Relaxed structures: P4/mmm TiAl(101) on F-43m BN(110)

4 cells of TiAl(101) on 6 of BN(110), with [10-1] along [1-10]; the film is strained by +3.4% and −3.5% in the plane and +0.4% along its normal. The learned potential PET-MAD placed the film on the substrate, for up to three pairs of terminations. DFT then relaxed up to 6 Å on each side of the interface, with the rest of the substrate held and the rest of the film rigid, and the same atoms of each slab alone.

The interface (20 Al, 66 B, 66 N and 20 Ti atoms), relaxed in r2SCAN+rVV10:
172
Lattice="5.1061 0 0 0 10.8317 0 0 0 38.4" pbc="T T F"
N 1.276 2.765 7.264
N 3.829 2.765 7.264
N 1.276 6.375 7.264
N 3.829 6.375 7.264
N 1.276 9.986 7.264
N 3.829 9.986 7.264
B 2.553 3.421 7.484
B 5.106 3.421 7.484
B 2.553 7.031 7.484
B 5.106 7.031 7.484
B 2.553 10.642 7.484
B 5.106 10.642 7.484
N 0 0.923 8.505
N 2.553 0.923 8.505
B 1.276 1.801 8.487
B 3.829 1.801 8.487
N 0 4.534 8.505
N 2.553 4.534 8.505
B 1.276 5.412 8.487
B 3.829 5.412 8.487
N 0 8.144 8.505
N 2.553 8.144 8.505
B 1.276 9.022 8.487
B 3.829 9.022 8.487
N 1.276 2.706 9.812
N 3.829 2.706 9.812
B 0 3.607 9.828
B 2.553 3.607 9.828
N 1.276 6.317 9.812
N 3.829 6.317 9.812
B 0 7.217 9.828
B 2.553 7.217 9.828
N 1.276 9.928 9.812
N 3.829 9.928 9.812
B 0 10.828 9.828
B 2.553 10.828 9.828
N 0 0.903 11.081
N 2.553 0.903 11.081
B 1.276 1.805 11.081
B 3.83 1.805 11.081
N 0 4.513 11.081
N 2.553 4.513 11.081
B 1.276 5.416 11.081
B 3.83 5.416 11.081
N 0 8.124 11.081
N 2.553 8.124 11.081
B 1.276 9.026 11.081
B 3.83 9.026 11.081
B 0 0 12.357
B 2.553 0 12.357
N 1.276 2.708 12.357
N 3.83 2.708 12.357
B 0 3.611 12.357
B 2.553 3.611 12.357
N 1.276 6.319 12.357
N 3.83 6.319 12.357
B 0 7.221 12.357
B 2.553 7.221 12.357
N 1.276 9.929 12.357
N 3.83 9.929 12.357
N 0 0.903 13.634
N 2.553 0.903 13.634
B 1.276 1.805 13.634
B 3.83 1.805 13.634
N 0 4.513 13.634
N 2.553 4.513 13.634
B 1.276 5.416 13.634
B 3.83 5.416 13.634
N 0 8.124 13.634
N 2.553 8.124 13.634
B 1.276 9.026 13.634
B 3.83 9.026 13.634
B 0 0 14.91
B 2.553 0 14.91
N 1.276 2.708 14.91
N 3.83 2.708 14.91
B 0 3.611 14.91
B 2.553 3.611 14.91
N 1.276 6.319 14.91
N 3.83 6.319 14.91
B 0 7.221 14.91
B 2.553 7.221 14.91
N 1.276 9.929 14.91
N 3.83 9.929 14.91
N 0 0.903 16.187
N 2.553 0.903 16.187
B 1.276 1.805 16.187
B 3.83 1.805 16.187
N 0 4.513 16.187
N 2.553 4.513 16.187
B 1.276 5.416 16.187
B 3.83 5.416 16.187
N 0 8.124 16.187
N 2.553 8.124 16.187
B 1.276 9.026 16.187
B 3.83 9.026 16.187
N 1.277 2.702 17.446
B 2.551 10.824 17.448
N 3.829 2.709 17.459
B 0.003 3.602 17.456
B 2.551 3.603 17.454
N 1.277 6.322 17.468
N 3.828 6.312 17.454
B 2.557 7.22 17.469
B 5.1 7.216 17.467
N 1.275 9.925 17.458
N 3.829 9.928 17.474
B 5.105 10.827 17.454
N 2.557 0.916 18.714
N 5.098 0.918 18.721
B 1.276 1.793 18.714
B 3.828 1.805 18.746
N 0.002 4.498 18.742
N 2.555 4.5 18.737
B 1.28 5.398 18.745
B 3.832 5.381 18.732
N 2.559 8.144 18.768
N 5.1 8.143 18.773
B 1.275 9.023 18.764
B 3.827 9.032 18.763
N 1.278 2.689 19.948
N 3.834 6.31 19.913
B 0.009 10.81 19.932
B 2.531 10.799 19.913
N 3.823 2.693 20.041
B 0.005 3.538 19.972
B 2.547 3.547 19.966
N 1.285 6.304 20.002
B 2.586 7.165 19.989
B 5.089 7.151 19.982
N 1.272 9.989 19.966
N 3.822 10.017 20.079
Al 1.223 1.984 21.741
Al 1.29 4.809 21.671
Ti 3.798 0.706 21.786
Ti 3.822 6.181 21.889
Al 1.28 7.5 21.898
Ti 3.799 8.757 21.91
Al 1.231 10.206 21.881
Ti 3.822 3.507 21.99
Al 4.719 2.058 24.127
Ti 2.097 3.395 24.126
Ti 2.088 6.109 24.121
Ti 2.133 8.862 24.14
Al 4.714 10.197 24.127
Ti 2.221 0.725 24.16
Al 4.703 4.783 24.208
Al 4.709 7.499 24.209
Ti 0.578 0.717 26.466
Al 3.131 2.071 26.466
Ti 0.578 3.425 26.466
Al 3.131 4.779 26.466
Ti 0.578 6.133 26.466
Al 3.131 7.487 26.466
Ti 0.578 8.841 26.466
Al 3.131 10.195 26.466
Ti 4.078 0.716 28.759
Al 1.524 2.071 28.787
Ti 4.078 3.424 28.759
Al 1.524 4.779 28.787
Ti 4.078 6.132 28.759
Al 1.524 7.487 28.787
Ti 4.078 8.84 28.759
Al 1.524 10.195 28.787
Ti 2.465 0.716 31.043
Ti 2.465 3.424 31.043
Ti 2.465 6.132 31.043
Ti 2.465 8.84 31.043
Al 5.041 2.068 31.159
Al 5.041 4.776 31.159
Al 5.041 7.484 31.159
Al 5.041 10.192 31.159

The strained slab of P4/mmm TiAl(101) alone (20 Al and 20 Ti atoms), relaxed in r2SCAN+rVV10:
40
Lattice="5.1061 0 0 0 10.8317 0 0 0 22.4" pbc="T T F"
Al 1.186 2.073 6.505
Al 1.186 4.782 6.505
Al 1.186 7.489 6.505
Al 1.186 10.197 6.505
Ti 3.75 0.719 6.64
Ti 3.75 3.427 6.64
Ti 3.749 6.136 6.64
Ti 3.75 8.843 6.64
Ti 2.164 0.721 8.902
Al 4.732 2.074 8.879
Ti 2.164 3.429 8.902
Al 4.732 4.782 8.879
Ti 2.164 6.136 8.903
Al 4.733 7.49 8.879
Ti 2.164 8.844 8.903
Al 4.732 10.198 8.879
Ti 0.598 0.721 11.198
Al 3.151 2.075 11.198
Ti 0.598 3.429 11.198
Al 3.151 4.783 11.198
Ti 0.598 6.137 11.198
Al 3.151 7.491 11.198
Ti 0.598 8.845 11.198
Al 3.151 10.199 11.198
Ti 4.097 0.72 13.492
Al 1.544 2.075 13.52
Ti 4.097 3.428 13.492
Al 1.544 4.783 13.52
Ti 4.097 6.136 13.492
Al 1.544 7.491 13.52
Ti 4.097 8.844 13.492
Al 1.544 10.199 13.52
Ti 2.484 0.72 15.776
Ti 2.484 3.428 15.776
Ti 2.484 6.136 15.776
Ti 2.484 8.844 15.776
Al 5.061 2.072 15.892
Al 5.061 4.779 15.892
Al 5.061 7.487 15.892
Al 5.061 10.195 15.892
